Relaxed structures: Pm-3m TiRu(111) on P21/c Ba2Bi2O5(10-1)

4 cells of TiRu(111) on 1 of Ba2Bi2O5(10-1), with [1-21] along [010]; the film is strained by +0.5% and −0.5% in the plane and +0.1% along its normal. The learned potential PET-MAD placed the film on the substrate, for up to three pairs of terminations. DFT then relaxed up to 6 Å on each side of the interface, with the rest of the substrate held and the rest of the film rigid, and the same atoms of each slab alone.

The interface (16 Ba, 16 Bi, 40 O, 28 Ru and 28 Ti atoms), relaxed in r2SCAN+rVV10:
128
Lattice="7.5427 0 0 0 8.6203 0 0 0 46.08" pbc="T T F"
Ba 0.66 6.762 6.974
O 1.459 0.677 7.09
Bi 2.479 2.457 7.203
O 2.978 6.426 7.492
O 0.318 3.999 7.593
O 4.264 1.748 8.066
Bi 4.588 5.367 8.127
Ba 6.76 1.452 8.325
O 5.864 7.023 8.308
O 1.994 2.577 9.336
Ba 3.182 8.35 9.289
Bi 0.833 4.322 9.636
O 0.628 8.157 9.797
O 3.927 5.553 10.127
O 6.839 3.179 10.438
Bi 6.623 7.065 10.612
O 5.502 0.195 10.893
Ba 4.309 2.9 10.866
O 1.77 4.078 11.931
Ba 0.582 1.342 11.972
Bi 2.849 5.858 12.204
O 3.107 1.109 12.355
O 0 7.272 12.69
O 4.436 4.816 13.025
Bi 4.694 0.066 13.177
O 5.773 1.847 13.449
Ba 6.961 4.582 13.408
Ba 3.19 3.003 14.512
O 2.001 5.739 14.471
Bi 0.923 7.52 14.743
O 0.665 2.77 14.895
O 3.771 0.313 15.23
O 6.878 6.477 15.565
Bi 6.62 1.727 15.717
Ba 4.353 6.244 15.948
O 5.541 3.508 15.989
O 1.77 7.401 17.011
Ba 0.582 4.665 17.052
Bi 2.849 0.561 17.283
O 3.107 4.432 17.435
O 0 1.975 17.77
O 4.436 8.138 18.105
Bi 4.694 3.389 18.257
O 5.773 5.169 18.529
Ba 6.961 7.905 18.488
O 2.001 0.442 19.551
Ba 3.19 6.326 19.592
Bi 0.923 2.222 19.823
O 0.665 6.093 19.975
O 3.771 3.636 20.31
O 6.878 1.179 20.645
Bi 6.62 5.05 20.797
O 5.421 6.802 21.022
Ba 4.396 0.994 21.081
O 1.721 2.193 22.159
Ba 0.702 7.965 22.155
Bi 2.857 3.93 22.276
O 3.187 7.817 22.661
O 7.148 5.5 22.827
O 5.869 0.157 23.239
O 4.441 3.017 23.162
Bi 5.041 6.909 23.197
Ba 6.971 2.857 23.751
Ba 3.455 1.058 24.85
O 1.906 3.473 25.153
Ba 3.973 4.83 25.71
O 5.24 2.596 25.999
O 4.775 7.304 26.119
Bi 6.766 8.589 26.183
O 1.261 1.226 26.338
Ti 1.249 3.064 26.812
Bi 0.834 6.13 27.117
Ti 5.344 2.545 27.806
O 7.131 3.39 27.829
Ti 4.968 7.119 27.969
Ti 1.533 0.518 28.1
Ru 6.393 0.5 28.92
Ru 2.692 2.615 28.884
Ru 6.321 5.005 28.905
Ru 2.68 7.063 29
Ti 0.178 2.76 29.646
Ti 3.855 4.823 29.589
Ti 3.931 0.596 29.761
Ti 0.083 7.021 29.784
Ru 5.178 2.736 30.64
Ru 1.375 0.583 30.681
Ru 1.373 4.873 30.664
Ru 5.13 7.049 30.679
Ti 6.414 0.6 31.538
Ti 2.635 2.753 31.505
Ti 6.385 4.874 31.464
Ti 2.645 7.025 31.514
Ru 3.892 0.589 32.409
Ru 0.126 2.737 32.398
Ru 3.897 4.883 32.385
Ru 0.113 7.046 32.403
Ti 1.374 0.585 33.268
Ti 5.145 2.74 33.268
Ti 1.374 4.895 33.268
Ti 5.145 7.05 33.268
Ru 6.402 0.585 34.154
Ru 2.631 2.74 34.154
Ru 6.402 4.895 34.154
Ru 2.631 7.05 34.154
Ti 3.883 0.584 35.06
Ti 0.111 2.739 35.06
Ti 3.883 4.894 35.06
Ti 0.111 7.05 35.06
Ru 1.367 0.583 35.916
Ru 5.138 2.738 35.916
Ru 1.367 4.893 35.916
Ru 5.138 7.048 35.916
Ti 6.39 0.583 36.857
Ti 2.619 2.738 36.857
Ti 6.39 4.893 36.857
Ti 2.619 7.048 36.857
Ru 3.875 0.582 37.632
Ru 0.104 2.737 37.632
Ru 3.875 4.893 37.632
Ru 0.104 7.048 37.632
Ti 1.357 0.579 38.572
Ti 5.128 2.734 38.572
Ti 1.357 4.889 38.572
Ti 5.128 7.045 38.572
Ru 6.384 0.583 39.193
Ru 2.612 2.738 39.193
Ru 6.384 4.893 39.193
Ru 2.612 7.048 39.193

The strained slab of Pm-3m TiRu(111) alone (28 Ru and 28 Ti atoms), relaxed in r2SCAN+rVV10:
56
Lattice="7.5427 0 0 0 8.6203 0 0 0 25.6" pbc="T T F"
Ti 1.28 0.529 7.256
Ti 5.052 2.684 7.256
Ti 1.28 4.839 7.256
Ti 5.052 6.994 7.256
Ru 6.301 0.528 8.093
Ru 2.529 2.683 8.093
Ru 6.301 4.838 8.093
Ru 2.529 6.994 8.093
Ti 3.78 0.528 8.806
Ti 0.009 2.683 8.806
Ti 3.78 4.839 8.806
Ti 0.009 6.994 8.806
Ru 1.268 0.528 9.754
Ru 5.04 2.684 9.754
Ru 1.268 4.839 9.754
Ru 5.04 6.994 9.754
Ti 6.293 0.528 10.646
Ti 2.521 2.684 10.646
Ti 6.293 4.839 10.646
Ti 2.521 6.994 10.646
Ru 3.775 0.529 11.537
Ru 0.004 2.684 11.537
Ru 3.775 4.839 11.537
Ru 0.004 6.994 11.537
Ti 1.259 0.528 12.409
Ti 5.03 2.683 12.409
Ti 1.259 4.838 12.409
Ti 5.03 6.994 12.409
Ru 6.287 0.528 13.295
Ru 2.516 2.683 13.295
Ru 6.287 4.838 13.295
Ru 2.516 6.994 13.295
Ti 3.768 0.528 14.2
Ti 7.539 2.683 14.2
Ti 3.768 4.838 14.2
Ti 7.539 6.993 14.2
Ru 1.252 0.526 15.057
Ru 5.023 2.682 15.057
Ru 1.252 4.837 15.057
Ru 5.023 6.992 15.057
Ti 6.275 0.527 15.997
Ti 2.504 2.682 15.997
Ti 6.275 4.837 15.997
Ti 2.504 6.992 15.997
Ru 3.76 0.526 16.772
Ru 7.532 2.681 16.772
Ru 3.76 4.836 16.772
Ru 7.532 6.991 16.772
Ti 1.242 0.523 17.712
Ti 5.013 2.678 17.712
Ti 1.242 4.833 17.712
Ti 5.013 6.988 17.712
Ru 6.269 0.527 18.333
Ru 2.498 2.682 18.333
Ru 6.269 4.837 18.333
Ru 2.498 6.992 18.333

The interface (16 Ba, 16 Bi, 40 O, 28 Ru and 28 Ti atoms), relaxed in r2SCAN+rVV10:
128
Lattice="7.5427 0 0 0 8.6203 0 0 0 46.08" pbc="T T F"
Ba 0.66 6.762 7.061
O 1.459 0.677 7.178
Bi 2.479 2.457 7.29
O 2.978 6.426 7.579
O 0.318 3.999 7.68
O 4.264 1.748 8.154
Bi 4.588 5.367 8.214
Ba 6.76 1.452 8.413
O 5.864 7.023 8.396
O 1.994 2.577 9.424
Ba 3.182 8.35 9.376
Bi 0.833 4.322 9.723
O 0.628 8.157 9.884
O 3.927 5.553 10.214
O 6.839 3.179 10.525
Bi 6.623 7.065 10.7
O 5.502 0.195 10.98
Ba 4.309 2.9 10.953
O 1.77 4.078 12.019
Ba 0.582 1.342 12.059
Bi 2.849 5.858 12.291
O 3.107 1.109 12.443
O 0 7.272 12.777
O 4.436 4.816 13.112
Bi 4.694 0.066 13.264
O 5.773 1.847 13.536
Ba 6.961 4.582 13.496
Ba 3.19 3.003 14.599
O 2.001 5.739 14.559
Bi 0.923 7.52 14.831
O 0.665 2.77 14.982
O 3.771 0.313 15.317
O 6.878 6.477 15.652
Bi 6.62 1.727 15.804
Ba 4.353 6.244 16.035
O 5.541 3.508 16.076
Ba 0.582 4.665 17.139
O 1.77 7.401 17.098
Bi 2.849 0.561 17.37
O 3.107 4.432 17.522
O 0 1.975 17.857
O 4.436 8.138 18.192
Bi 4.694 3.389 18.344
O 5.773 5.169 18.616
Ba 6.961 7.905 18.575
O 2.001 0.442 19.638
Ba 3.19 6.326 19.679
Bi 0.923 2.222 19.91
O 0.665 6.093 20.062
O 3.771 3.636 20.397
O 6.878 1.179 20.732
Bi 6.62 5.05 20.884
Ba 4.282 1.042 21.127
O 5.518 6.832 21.145
O 1.802 2.182 22.218
Ba 0.726 7.831 22.169
Bi 2.864 3.979 22.544
O 3.169 7.665 22.465
O 7.282 5.454 22.931
O 4.593 3.005 23.158
Ba 6.98 2.284 23.346
Bi 4.913 6.902 23.27
O 5.816 0.114 23.502
O 2.147 3.881 24.728
Ba 3.723 1.83 25.338
Ba 7.311 4.853 25.403
Bi 3.236 5.5 25.994
O 5.939 2.79 26.545
Bi 0.179 8.397 26.598
O 3.531 8.3 26.762
O 5.613 6.089 26.87
O 1.165 3.996 27.53
Ru 4.986 4.224 27.839
Ru 1.187 1.964 27.884
Ru 5.196 8.334 27.858
Ru 1.302 6.216 27.957
Ti 6.249 1.983 28.218
Ti 2.585 8.414 28.339
Ti 2.71 4.098 28.623
Ti 6.343 6.291 28.572
Ru 3.861 1.935 29.474
Ru 0.033 4.124 29.506
Ru 0.088 8.398 29.503
Ru 3.832 6.269 29.575
Ti 1.318 1.899 30.292
Ti 5.159 4.083 30.307
Ti 5.112 8.439 30.287
Ti 1.367 6.294 30.372
Ru 6.36 1.942 31.23
Ru 2.588 8.432 31.25
Ru 2.591 4.082 31.253
Ru 6.369 6.261 31.268
Ti 3.846 1.946 32.06
Ti 0.086 4.089 32.077
Ti 3.867 6.263 32.074
Ti 0.065 8.422 32.087
Ru 1.332 1.95 32.986
Ru 5.103 4.105 32.986
Ru 1.332 6.26 32.986
Ru 5.103 8.415 32.986
Ti 6.36 1.95 33.871
Ti 2.589 4.105 33.871
Ti 6.36 6.26 33.871
Ti 2.589 8.415 33.871
Ru 3.841 1.948 34.754
Ru 0.07 4.103 34.754
Ru 3.841 6.258 34.754
Ru 0.07 8.413 34.754
Ti 1.324 1.949 35.662
Ti 5.096 4.104 35.662
Ti 1.324 6.259 35.662
Ti 5.096 8.414 35.662
Ru 6.35 1.946 36.518
Ru 2.579 4.101 36.518
Ru 6.35 6.256 36.518
Ru 2.579 8.411 36.518
Ti 3.835 1.95 37.473
Ti 0.064 4.105 37.473
Ti 3.835 6.26 37.473
Ti 0.064 8.415 37.473
Ru 1.319 1.946 38.166
Ru 5.09 4.101 38.166
Ru 1.319 6.256 38.166
Ru 5.09 8.411 38.166
Ti 6.34 1.95 39.02
Ti 2.569 4.105 39.02
Ti 6.34 6.26 39.02
Ti 2.569 8.415 39.02

The strained slab of Pm-3m TiRu(111) alone (28 Ru and 28 Ti atoms), relaxed in r2SCAN+rVV10:
56
Lattice="7.5427 0 0 0 8.6203 0 0 0 25.6" pbc="T T F"
Ru 1.392 1.932 7.259
Ru 5.163 4.087 7.259
Ru 1.392 6.242 7.259
Ru 5.163 8.397 7.259
Ti 6.406 1.931 7.918
Ti 2.634 4.086 7.918
Ti 6.406 6.241 7.918
Ti 2.634 8.396 7.918
Ru 3.892 1.931 8.8
Ru 0.121 4.086 8.8
Ru 3.892 6.242 8.8
Ru 0.121 8.397 8.8
Ti 1.379 1.931 9.615
Ti 5.15 4.086 9.615
Ti 1.379 6.241 9.615
Ti 5.15 8.396 9.615
Ru 6.398 1.931 10.541
Ru 2.627 4.086 10.541
Ru 6.398 6.242 10.541
Ru 2.627 8.397 10.541
Ti 3.883 1.931 11.406
Ti 0.112 4.086 11.406
Ti 3.883 6.241 11.406
Ti 0.112 8.396 11.406
Ru 1.364 1.931 12.3
Ru 5.135 4.086 12.3
Ru 1.364 6.242 12.3
Ru 5.135 8.396 12.3
Ti 6.392 1.931 13.186
Ti 2.621 4.086 13.186
Ti 6.392 6.242 13.186
Ti 2.621 8.396 13.186
Ru 3.874 1.93 14.069
Ru 0.102 4.085 14.069
Ru 3.874 6.24 14.069
Ru 0.102 8.395 14.069
Ti 1.357 1.931 14.977
Ti 5.128 4.086 14.977
Ti 1.357 6.241 14.977
Ti 5.128 8.396 14.977
Ru 6.382 1.928 15.833
Ru 2.611 4.083 15.833
Ru 6.382 6.238 15.833
Ru 2.611 8.393 15.833
Ti 3.868 1.931 16.788
Ti 0.096 4.087 16.788
Ti 3.868 6.242 16.788
Ti 0.096 8.397 16.788
Ru 1.351 1.928 17.481
Ru 5.122 4.083 17.481
Ru 1.351 6.238 17.481
Ru 5.122 8.393 17.481
Ti 6.372 1.932 18.334
Ti 2.601 4.087 18.334
Ti 6.372 6.242 18.334
Ti 2.601 8.397 18.334
